Relaxed structures from a DFT study of the Σ3 (552)/(112)[1-10] asymmetric tilt grain boundary in bcc Mo

They can include metastable forms and reference structures, such as a clean host or a free molecule. Learned potentials proposed many of the starting structures, and made any amorphous part.

One form of the boundary (Mo60), relaxed in r2SCAN:
60
Lattice="4.4559 0 0 0 8.186 0.0075 0 -1.3718 26.2286" pbc="T T T"
Mo 2.228 2.571 0.423
Mo 0 1.059 0.857
Mo 2.228 7.732 1.301
Mo 0 6.209 1.722
Mo 2.228 4.705 2.129
Mo 0 3.184 2.58
Mo 2.228 1.658 3.005
Mo 0 0.153 3.411
Mo 2.228 6.816 3.866
Mo 0 5.306 4.292
Mo 2.228 3.82 4.613
Mo 0 2.256 5.204
Mo 2.228 0.728 5.595
Mo 0 7.455 5.845
Mo 2.228 5.828 6.561
Mo 2.228 3.007 6.933
Mo 0 1.197 7.898
Mo 0 3.914 7.973
Mo 0 6.554 8.128
Mo 2.228 2.029 9.262
Mo 2.228 4.8 9.27
Mo 2.228 7.533 9.254
Mo 0 0.242 10.524
Mo 0 2.97 10.54
Mo 0 5.695 10.573
Mo 2.228 1.153 11.828
Mo 2.228 3.87 11.815
Mo 2.228 6.615 11.828
Mo 0 -0.674 13.115
Mo 0 2.053 13.11
Mo 0 4.785 13.12
Mo 2.228 0.223 14.402
Mo 2.228 2.969 14.415
Mo 2.228 5.685 14.401
Mo 0 1.143 15.657
Mo 0 3.868 15.69
Mo 0 6.596 15.705
Mo 2.228 -0.695 16.976
Mo 2.228 2.038 16.959
Mo 2.228 4.81 16.968
Mo 0 0.284 18.102
Mo 0 2.924 18.257
Mo 0 5.641 18.332
Mo 2.228 3.831 19.297
Mo 2.228 1.01 19.669
Mo 0 -0.617 20.385
Mo 2.228 6.111 20.634
Mo 0 4.582 21.026
Mo 2.228 3.019 21.617
Mo 0 1.532 21.938
Mo 2.228 0.022 22.364
Mo 0 6.685 22.819
Mo 2.228 5.18 23.225
Mo 0 3.654 23.649
Mo 2.228 2.134 24.101
Mo 0 0.629 24.508
Mo 2.228 -0.894 24.929
Mo 0 5.779 25.373
Mo 2.228 4.268 25.807
Mo 0 2.721 26.229

One form of the boundary (Mo124), relaxed in r2SCAN:
124
Lattice="8.9117 0 -0.004 0 8.186 -0.0062 2.245 2.0809 27.0597" pbc="T T T"
Mo 2.228 4.073 0.003
Mo 6.671 4.093 0
Mo 4.456 2.577 0.431
Mo 8.912 2.574 0.427
Mo 2.233 1.062 0.848
Mo 6.679 1.062 0.849
Mo 4.456 7.735 1.293
Mo 8.912 7.73 1.295
Mo 2.24 6.206 1.711
Mo 6.672 6.206 1.711
Mo 8.912 4.704 2.122
Mo 4.456 4.697 2.169
Mo 2.253 3.19 2.591
Mo 6.658 3.19 2.591
Mo 4.456 1.683 3.008
Mo 8.912 1.653 2.976
Mo 2.251 8.342 3.402
Mo 6.661 8.342 3.403
Mo 4.456 6.817 3.845
Mo 8.912 6.804 3.835
Mo 2.252 5.275 4.327
Mo 6.66 5.275 4.326
Mo 8.911 3.799 4.572
Mo 4.456 3.764 4.86
Mo 2.247 2.238 5.135
Mo 6.665 2.238 5.137
Mo 8.912 0.711 5.563
Mo 4.456 0.851 5.778
Mo 2.248 7.473 5.781
Mo 6.664 7.473 5.783
Mo 8.913 5.807 6.432
Mo 4.457 5.876 6.421
Mo 8.915 2.979 6.853
Mo 2.396 3.797 7.586
Mo 6.52 3.799 7.582
Mo 2.225 1.145 7.742
Mo 6.691 1.147 7.743
Mo 2.209 6.413 7.962
Mo 6.709 6.414 7.964
Mo 4.46 1.949 8.95
Mo 4.46 4.663 8.996
Mo 8.915 7.43 9.04
Mo 4.459 7.462 8.992
Mo 8.913 1.936 9.089
Mo 8.914 4.687 9.08
Mo 2.247 2.858 10.318
Mo 6.671 2.859 10.322
Mo 2.247 5.575 10.345
Mo 6.671 5.575 10.347
Mo 2.232 8.323 10.317
Mo 6.685 8.321 10.317
Mo 4.46 1.039 11.58
Mo 8.913 1.037 11.612
Mo 4.458 3.745 11.57
Mo 8.915 3.758 11.596
Mo 4.459 6.493 11.602
Mo 8.915 6.492 11.614
Mo 2.234 1.941 12.884
Mo 6.682 1.943 12.883
Mo 2.232 4.669 12.897
Mo 6.685 4.677 12.905
Mo 2.235 7.404 12.881
Mo 6.681 7.407 12.889
Mo 4.464 2.839 14.174
Mo 8.909 2.842 14.181
Mo 4.46 5.569 14.157
Mo 8.912 5.577 14.165
Mo 4.462 8.303 14.179
Mo 8.911 8.305 14.178
Mo 2.23 3.754 15.449
Mo 2.232 9.209 15.45
Mo 6.686 3.753 15.461
Mo 2.23 6.488 15.466
Mo 6.687 6.502 15.492
Mo 6.684 9.207 15.483
Mo 4.46 1.925 16.746
Mo 8.912 1.923 16.745
Mo 4.474 4.671 16.715
Mo 8.898 4.672 16.717
Mo 4.473 7.387 16.74
Mo 8.898 7.388 16.744
Mo 2.229 2.816 18.023
Mo 2.23 5.56 17.982
Mo 2.232 8.31 17.973
Mo 6.686 2.785 18.071
Mo 6.685 5.583 18.067
Mo 6.685 8.298 18.112
Mo 4.436 3.833 19.099
Mo 8.936 3.833 19.1
Mo 4.454 9.099 19.319
Mo 8.919 9.101 19.321
Mo 4.624 6.447 19.481
Mo 8.748 6.449 19.476
Mo 2.23 7.268 20.21
Mo 2.231 4.439 20.63
Mo 6.688 4.371 20.641
Mo 4.48 2.774 21.28
Mo 8.896 2.773 21.282
Mo 6.689 9.395 21.285
Mo 2.233 9.536 21.499
Mo 4.479 8.008 21.925
Mo 8.898 8.008 21.927
Mo 6.689 6.482 22.202
Mo 2.233 6.447 22.491
Mo 4.485 4.971 22.736
Mo 8.893 4.972 22.735
Mo 2.233 3.443 23.227
Mo 6.688 3.429 23.217
Mo 4.483 1.904 23.66
Mo 8.894 1.904 23.66
Mo 2.233 8.594 24.086
Mo 6.688 8.564 24.054
Mo 4.486 7.056 24.472
Mo 8.891 7.056 24.471
Mo 2.233 5.543 24.94
Mo 6.689 5.549 24.893
Mo 4.472 4.04 25.352
Mo 8.905 4.041 25.351
Mo 2.233 2.516 25.767
Mo 6.689 2.511 25.77
Mo 4.465 9.185 26.214
Mo 8.912 9.184 26.214
Mo 2.233 7.672 26.635
Mo 6.689 7.67 26.631

One form of the boundary (Mo60), relaxed in r2SCAN:
60
Lattice="4.4559 0 0 0 8.186 -0.0044 0 -1.8168 26.2151" pbc="T T T"
Mo 1.114 3.332 0.214
Mo 3.342 1.825 0.623
Mo 1.114 0.304 1.073
Mo 3.342 6.958 1.497
Mo 1.114 5.449 1.954
Mo 3.342 3.952 2.384
Mo 1.114 2.438 2.773
Mo 3.342 0.929 3.153
Mo 1.114 7.554 3.604
Mo 3.342 6.01 4.138
Mo 1.114 4.492 4.592
Mo 3.342 3.008 4.883
Mo 3.342 0.087 5.471
Mo 1.114 1.577 5.489
Mo 1.114 6.59 6.129
Mo 3.342 4.575 7.136
Mo 3.342 1.926 7.399
Mo 3.342 7.174 7.592
Mo 1.114 2.759 8.523
Mo 1.114 0.049 8.617
Mo 1.114 5.406 8.582
Mo 3.342 0.933 9.909
Mo 3.342 3.632 9.892
Mo 3.342 6.351 9.946
Mo 1.114 4.528 11.147
Mo 1.114 1.826 11.171
Mo 1.114 7.271 11.174
Mo 3.342 0.009 12.472
Mo 3.342 2.734 12.464
Mo 3.342 5.452 12.476
Mo 1.114 0.903 13.738
Mo 1.114 3.621 13.75
Mo 1.114 6.346 13.742
Mo 3.342 -0.916 15.04
Mo 3.342 4.529 15.043
Mo 3.342 1.827 15.067
Mo 1.114 0.004 16.268
Mo 1.114 2.723 16.322
Mo 1.114 5.422 16.305
Mo 3.342 0.949 17.632
Mo 3.342 6.306 17.597
Mo 3.342 3.596 17.691
Mo 1.114 -0.819 18.623
Mo 1.114 4.429 18.815
Mo 1.114 1.78 19.078
Mo 3.342 -0.235 20.085
Mo 3.342 4.778 20.725
Mo 1.114 6.268 20.743
Mo 1.114 3.347 21.331
Mo 3.342 1.864 21.622
Mo 1.114 0.345 22.076
Mo 3.342 -1.199 22.61
Mo 1.114 5.426 23.061
Mo 3.342 3.917 23.442
Mo 1.114 2.403 23.83
Mo 3.342 0.906 24.26
Mo 1.114 -0.603 24.717
Mo 3.342 6.051 25.141
Mo 1.114 4.53 25.591
Mo 3.342 3.023 26
